Relaxed point defects in CSc2F2 (P-3m1)

Each is one defect in a periodic cell, named by the atoms that it adds and removes. Nearby atoms may have rearranged, and its site needn't be the most stable one. Unless it was free, the lattice is the bulk crystal's, which may come from another functional.

One interstitial H atom (C18F36HSc36, charge +1), loosely relaxed in r2SCAN+rVV10:
91
Lattice="9.9061 0 0 4.9531 8.579 0 0 0 12.8705" pbc="T T T"
C 4.954 2.86 0.013
C 8.26 2.863 0
C 11.554 2.862 0
C 6.61 5.721 -0.001
C 8.256 8.574 -0.001
H 0.004 0.002 1.089
Sc 8.263 4.772 1.236
Sc 11.558 4.771 1.235
Sc 9.91 7.625 1.235
Sc 3.309 1.911 1.286
Sc 6.608 1.911 1.286
Sc 9.912 2.027 1.27
Sc 4.958 4.769 1.286
Sc 6.711 7.572 1.27
Sc 13.109 7.57 1.268
F 1.633 0.943 2.31
F 4.955 0.938 2.329
F 8.275 0.941 2.309
F 3.29 3.822 2.33
F 6.618 3.821 2.33
F 9.907 3.852 2.329
F 4.953 6.696 2.309
F 8.29 6.654 2.329
F 11.525 6.654 2.329
F 3.297 1.903 4.06
F 6.611 1.903 4.06
F 9.907 1.923 4.067
F 4.954 4.773 4.06
F 8.263 4.77 4.087
F 11.55 4.77 4.087
F 6.62 7.617 4.067
F 9.906 7.617 4.087
F 13.193 7.616 4.068
Sc 1.648 0.95 5.168
Sc 4.95 0.947 5.169
Sc 8.252 0.95 5.168
Sc 3.296 3.811 5.169
Sc 6.604 3.811 5.169
Sc 9.903 3.815 5.189
Sc 4.95 6.669 5.168
Sc 8.257 6.667 5.189
Sc 11.55 6.667 5.189
C 0.001 0 6.425
C 3.304 0 6.437
C 6.603 0 6.437
C 1.652 2.861 6.437
C 4.954 2.859 6.421
C 8.255 2.861 6.436
C 3.302 5.718 6.437
C 6.605 5.718 6.437
C 9.907 5.719 6.462
Sc 3.308 1.911 7.687
Sc 6.606 1.911 7.687
Sc 9.911 1.907 7.692
Sc 4.957 4.767 7.687
Sc 8.254 4.766 7.708
Sc 11.566 4.766 7.709
Sc 6.606 7.631 7.693
Sc 9.91 7.635 7.708
Sc 13.216 7.631 7.693
F 1.655 0.956 8.792
F 4.954 0.969 8.798
F 8.252 0.957 8.792
F 3.317 3.806 8.798
F 6.591 3.805 8.797
F 9.906 3.793 8.821
F 4.954 6.668 8.792
F 8.238 6.682 8.822
F 11.575 6.683 8.821
F 3.3 1.904 10.549
F 8.238 4.755 10.526
F 11.575 4.754 10.526
F 9.906 7.646 10.526
F 6.607 1.905 10.55
F 9.906 1.852 10.567
F 4.954 4.768 10.55
F 6.558 7.652 10.567
F 13.256 7.653 10.565
Sc 1.686 0.972 11.61
Sc 4.952 0.96 11.609
Sc 8.217 0.972 11.612
Sc 3.309 3.806 11.609
Sc 6.593 3.805 11.61
Sc 9.903 3.815 11.565
Sc 4.951 6.628 11.612
Sc 8.257 6.666 11.565
Sc 11.55 6.667 11.564
C 9.906 5.719 12.826
C 13.203 5.721 12.868
C 4.952 8.578 12.865
C 11.557 8.573 12.868

One interstitial H atom (C18F36HSc36, charge -1), relaxed in r2SCAN+rVV10:
91
Lattice="9.9061 0 0 4.9531 8.579 0 0 0 12.8705" pbc="T T T"
C 3.302 0.003 0.004
C 6.605 0.005 0.004
C 1.653 2.859 0.004
C 8.252 2.859 0.005
C 3.307 5.719 0.005
C 6.601 5.718 0.006
C 9.907 5.72 0.054
Sc 3.33 1.924 1.2
Sc 6.58 1.925 1.2
Sc 4.956 4.737 1.2
Sc 8.247 4.762 1.278
Sc 11.572 4.761 1.279
Sc 9.908 7.642 1.28
Sc 9.908 1.821 1.36
Sc 6.532 7.67 1.36
Sc 13.284 7.67 1.366
H 0.003 0.002 2.211
F 4.953 0.983 2.346
F 3.327 3.798 2.346
F 6.578 3.798 2.347
F 1.875 1.081 2.422
F 8.03 1.071 2.421
F 9.908 3.792 2.372
F 4.943 6.419 2.421
F 8.238 6.685 2.372
F 11.577 6.685 2.369
F 9.906 1.905 4.074
F 8.238 4.756 4.097
F 11.575 4.758 4.098
F 6.602 7.626 4.073
F 9.908 7.645 4.098
F 13.209 7.626 4.076
F 3.364 1.942 4.174
F 6.545 1.94 4.174
F 4.953 4.698 4.173
Sc 1.657 0.955 5.154
Sc 4.951 0.955 5.213
Sc 8.244 0.955 5.156
Sc 3.304 3.809 5.213
Sc 6.597 3.808 5.212
Sc 9.903 3.809 5.167
Sc 4.95 6.66 5.156
Sc 8.251 6.67 5.167
Sc 11.556 6.671 5.169
C 0.001 0.001 6.415
C 3.297 -0.001 6.441
C 8.26 2.856 6.441
C 11.554 2.856 6.441
C 6.603 5.726 6.44
C 9.907 5.72 6.415
C 13.21 5.726 6.442
C 11.564 8.578 6.442
C 4.954 2.86 6.513
Sc 3.303 1.908 7.732
Sc 6.613 1.909 7.732
Sc 9.911 1.908 7.69
Sc 4.958 4.775 7.732
Sc 8.266 4.774 7.695
Sc 11.555 4.773 7.696
Sc 6.607 7.631 7.69
Sc 9.91 7.622 7.696
Sc 13.215 7.631 7.69
F 1.629 0.941 8.778
F 4.955 0.92 8.79
F 8.278 0.94 8.779
F 3.274 3.832 8.789
F 6.637 3.833 8.788
F 9.906 3.822 8.75
F 4.954 6.7 8.778
F 8.262 6.669 8.75
F 11.552 6.67 8.751
F 3.296 1.904 10.48
F 6.613 1.906 10.481
F 9.906 1.957 10.513
F 4.957 4.775 10.482
F 8.288 4.786 10.529
F 11.523 4.786 10.527
F 6.648 7.6 10.514
F 9.906 7.586 10.527
F 13.163 7.599 10.516
Sc 1.632 0.94 11.62
Sc 4.948 0.931 11.594
Sc 8.264 0.938 11.619
Sc 3.281 3.818 11.593
Sc 6.618 3.819 11.592
Sc 4.946 6.686 11.619
Sc 9.903 3.799 11.668
Sc 8.243 6.675 11.668
Sc 11.559 6.673 11.668
C 0.002 0.002 12.77
C 4.952 2.858 12.802

One interstitial H atom (C18F36HSc36, atomic moments summing to 0.7 μB), loosely relaxed in r2SCAN+rVV10:
91
Lattice="9.9061 0 0 4.9531 8.579 0 0 0 12.8705" pbc="T T T"
C 4.954 2.858 0.012
C 8.258 2.865 -0.001
C 11.553 2.866 0
C 6.609 5.719 -0.001
C 8.257 8.573 0
H 4.951 8.573 1.084
Sc 8.267 4.773 1.237
Sc 11.558 4.772 1.227
Sc 9.911 7.627 1.226
Sc 3.307 1.91 1.267
Sc 6.609 1.911 1.27
Sc 9.915 2.018 1.271
Sc 4.958 4.771 1.271
Sc 6.708 7.58 1.271
Sc 13.114 7.575 1.263
F 1.644 0.946 2.347
F 8.257 0.938 2.334
F 6.608 3.812 2.346
F 4.945 6.677 2.333
F 4.952 0.938 2.353
F 3.291 3.816 2.353
F 9.911 3.846 2.359
F 8.289 6.655 2.358
F 11.528 6.653 2.352
F 3.301 1.903 4.085
F 6.608 1.903 4.084
F 9.905 1.92 4.084
F 4.954 4.769 4.084
F 8.261 4.767 4.102
F 11.553 4.769 4.107
F 6.617 7.615 4.083
F 9.909 7.617 4.107
F 13.194 7.616 4.087
Sc 1.648 0.949 5.172
Sc 4.951 0.949 5.178
Sc 8.251 0.949 5.173
Sc 3.299 3.81 5.178
Sc 6.602 3.809 5.177
Sc 9.903 3.812 5.193
Sc 4.95 6.668 5.173
Sc 8.254 6.668 5.193
Sc 11.553 6.669 5.196
C 0 0 6.422
C 3.304 0 6.436
C 6.604 0.001 6.439
C 1.652 2.861 6.436
C 4.955 2.86 6.43
C 8.254 2.861 6.436
C 3.303 5.718 6.439
C 6.605 5.718 6.436
C 9.907 5.72 6.456
Sc 3.305 1.909 7.685
Sc 6.61 1.91 7.687
Sc 9.911 1.906 7.685
Sc 4.958 4.771 7.686
Sc 8.257 4.768 7.702
Sc 11.565 4.767 7.703
Sc 6.605 7.633 7.684
Sc 9.91 7.633 7.704
Sc 13.218 7.633 7.688
F 1.651 0.954 8.77
F 4.954 0.97 8.779
F 8.258 0.957 8.775
F 3.316 3.808 8.779
F 6.595 3.809 8.781
F 9.904 3.794 8.794
F 4.957 6.674 8.775
F 8.236 6.682 8.794
F 11.576 6.685 8.797
F 3.293 1.905 10.515
F 6.611 1.908 10.518
F 9.916 1.873 10.546
F 4.955 4.774 10.519
F 8.25 4.766 10.509
F 11.569 4.759 10.497
F 9.904 7.643 10.495
F 6.577 7.656 10.546
F 13.249 7.652 10.537
Sc 1.68 0.966 11.628
Sc 4.949 0.957 11.615
Sc 8.22 0.964 11.617
Sc 3.306 3.803 11.614
Sc 6.59 3.802 11.609
Sc 9.902 3.81 11.584
Sc 4.948 6.633 11.615
Sc 8.253 6.668 11.583
Sc 11.55 6.667 11.578
C 9.906 5.72 12.827
C 0.002 0.004 12.857
C 13.205 5.722 12.868
C 11.559 8.573 12.868
